Relaxed structures: Im-3m Na(100) on Fm-3m Co2MnGa(100)

1 cell of Na(100) on 1 of Co2MnGa(100), with [010] along [011]; the film is strained by −4.3% and −4.3% in the plane and +7.4% along its normal. The learned potential PET-MAD placed the film on the substrate, for up to three pairs of terminations. DFT then relaxed up to 6 Å on each side of the interface, with the rest of the substrate held and the rest of the film rigid, and the same atoms of each slab alone.

The interface (Co10Ga5Mn5Na6), relaxed in r2SCAN+rVV10:
26
Lattice="4.0022 0 0 0 4.0022 0 0 0 38.4" pbc="T T F"
Ga 0 0 6.514
Mn 2.001 2.001 6.514
Co 2.001 0 7.929
Co 0 2.001 7.929
Mn 0 0 9.344
Ga 2.001 2.001 9.344
Co 2.001 0 10.759
Co 0 2.001 10.759
Ga 0 0 12.174
Mn 2.001 2.001 12.174
Co 2.001 0 13.589
Co 0 2.001 13.589
Mn 0 0 15.009
Ga 2.001 2.001 14.997
Co 2.001 0 16.423
Co 0 2.001 16.423
Mn 2.002 2.001 17.815
Ga 0.001 4.001 17.85
Co 2.002 0 19.408
Co 0.001 1.999 19.408
Na 0.003 3.994 21.681
Na 2.011 1.984 23.996
Na 0.02 3.975 26.454
Na 2.023 1.971 28.857
Na 0.014 3.96 31.09
Na 2.017 1.962 33.356

The strained slab of Im-3m Na(100) alone (Na6), relaxed in r2SCAN+rVV10:
6
Lattice="4.0022 0 0 0 4.0022 0 0 0 25.6" pbc="T T F"
Na 3.974 0.031 7.181
Na 1.971 2.034 9.408
Na 3.972 0.035 11.671
Na 1.972 2.038 13.933
Na 3.964 0.025 16.166
Na 1.965 2.03 18.432

The interface (Co10Ga5Mn5Na6), relaxed in r2SCAN+rVV10:
26
Lattice="4.0022 0 0 0 4.0022 0 0 0 40.32" pbc="T T F"
Co 2.001 0 7.177
Co 0 2.001 7.177
Mn 0 0 8.592
Ga 2.001 2.001 8.592
Co 2.001 0 10.007
Co 0 2.001 10.007
Ga 0 0 11.421
Mn 2.001 2.001 11.421
Co 2.001 0 12.836
Co 0 2.001 12.836
Mn 0 0 14.252
Ga 2.001 2.001 14.252
Co 2.001 0 15.663
Co 0 2.001 15.661
Ga 4.002 0 17.062
Mn 2.001 2.001 17.061
Co 2 0 18.522
Co 4.002 2.001 18.5
Ga 2 2.001 19.842
Mn 4 0 19.915
Na 1.995 0 22.259
Na 3.991 2 24.239
Na 1.988 4 26.472
Na 3.989 1.999 28.741
Na 1.979 3.988 30.974
Na 3.982 1.99 33.241
